Relaxed crystal structures

KNp2Se6 (Immm), relaxed in r2SCAN+rVV10:
{"group": "Immm", "cell": {"a": 4.149, "b": 5.696, "c": 21.225}, "sites": [["K", "2a", 0, 0, 0], ["Np", "4j", 0.5, 0, 0.3165], ["Se", "4i", 0, 0, 0.2211], ["Se", "8l", 0, 0.2082, 0.4001]]}

NpSe2 (Cmcm), relaxed in r2SCAN+rVV10:
{"group": "Cmcm", "cell": {"a": 4.156, "b": 13.067, "c": 5.548}, "sites": [["Np", "4c", 0, 0.1357, 0.25], ["Se", "4c", 0, 0.789, 0.25], ["Se", "4b", 0, 0.5, 0]]}

Np2Se3S (Pmma), relaxed in r2SCAN+rVV10:
{"group": "Pmma", "cell": {"a": 5.498, "b": 4.114, "c": 12.893}, "sites": [["Np", "2e", 0.25, 0, 0.1368], ["Np", "2f", 0.25, 0.5, 0.6412], ["S", "2e", 0.25, 0, 0.7861], ["Se", "2f", 0.25, 0.5, 0.29], ["Se", "2b", 0, 0.5, 0], ["Se", "2c", 0, 0, 0.5]]}

LuNpSe4 (Pmma), relaxed in r2SCAN+rVV10:
{"group": "Pmma", "cell": {"a": 5.472, "b": 4.045, "c": 12.97}, "sites": [["Lu", "2e", 0.25, 0, 0.1352], ["Np", "2f", 0.25, 0.5, 0.6387], ["Se", "2e", 0.25, 0, 0.792], ["Se", "2f", 0.25, 0.5, 0.2827], ["Se", "2b", 0, 0.5, 0], ["Se", "2c", 0, 0, 0.5]]}

UNpSe5 (P42mc), relaxed in r2SCAN+rVV10:
{"group": "P4_2mc", "cell": {"a": 5.476, "c": 10.763}, "sites": [["U", "2a", 0, 0, 0.101], ["Np", "2b", 0.5, 0.5, 0.3973], ["Se", "2c", 0, 0.5, 0.0081], ["Se", "4d", 0.2542, 0, 0.852], ["Se", "4e", 0.2395, 0.5, 0.6454]]}

LuNpSe4 (P21/m), relaxed in r2SCAN+rVV10:
{"group": "P2_1/m", "cell": {"a": 8.115, "b": 5.463, "c": 6.798, "beta": 107.54}, "sites": [["Np", "2e", 0.3175, 0.25, 0.273], ["Lu", "2e", 0.8212, 0.25, 0.2769], ["Se", "2e", 0.6499, 0.25, 0.5735], ["Se", "2e", 0.1387, 0.25, 0.5775], ["Se", "2a", 0, 0, 0], ["Se", "2b", 0.5, 0, 0]]}

NpSe3 (Pm-3n), relaxed in r2SCAN+rVV10:
{"group": "Pm-3n", "cell": {"a": 5.494}, "sites": [["Np", "2a", 0, 0, 0], ["Se", "6c", 0.25, 0, 0.5]]}

Np4Se7S3 (Pm), relaxed in r2SCAN+rVV10:
{"group": "Pm", "cell": {"a": 5.324, "b": 5.38, "c": 10.837, "beta": 90.74}, "sites": [["Np", "1b", 0, 0.5, 0.0957], ["Np", "1b", 0.0106, 0.5, 0.5943], ["Np", "1a", 0.4955, 0, 0.4061], ["Np", "1a", 0.4884, 0, 0.8956], ["S", "1a", -0.0103, 0, 0.0024], ["S", "1b", 0.5036, 0.5, 0.5013], ["S", "1a", 0.2479, 0, 0.6425], ["Se", "1a", 0.7745, 0, 0.6479], ["Se", "1b", 0.2413, 0.5, 0.8505], ["Se", "1b", 0.7359, 0.5, 0.849], ["Se", "2c", -0.0041, 0.245, 0.3476], ["Se", "2c", 0.4946, 0.2576, 0.1439]]}

Np4Se7S3 (Pm), relaxed in r2SCAN:
{"group": "Pm", "cell": {"a": 5.34, "b": 5.4, "c": 10.939, "beta": 90.96}, "sites": [["Np", "1b", 0, 0.5, 0.0957], ["Np", "1b", 0.025, 0.5, 0.5942], ["Np", "1a", 0.5117, 0, 0.4077], ["Np", "1a", 0.4958, 0, 0.8982], ["S", "1a", -0.0016, 0, 0.006], ["S", "1b", 0.5184, 0.5, 0.5021], ["S", "1a", 0.2641, 0, 0.6427], ["Se", "1a", 0.7918, 0, 0.649], ["Se", "1b", 0.2465, 0.5, 0.8522], ["Se", "1b", 0.7423, 0.5, 0.8498], ["Se", "2c", 0.0109, 0.2456, 0.348], ["Se", "2c", 0.5032, 0.2589, 0.1443]]}
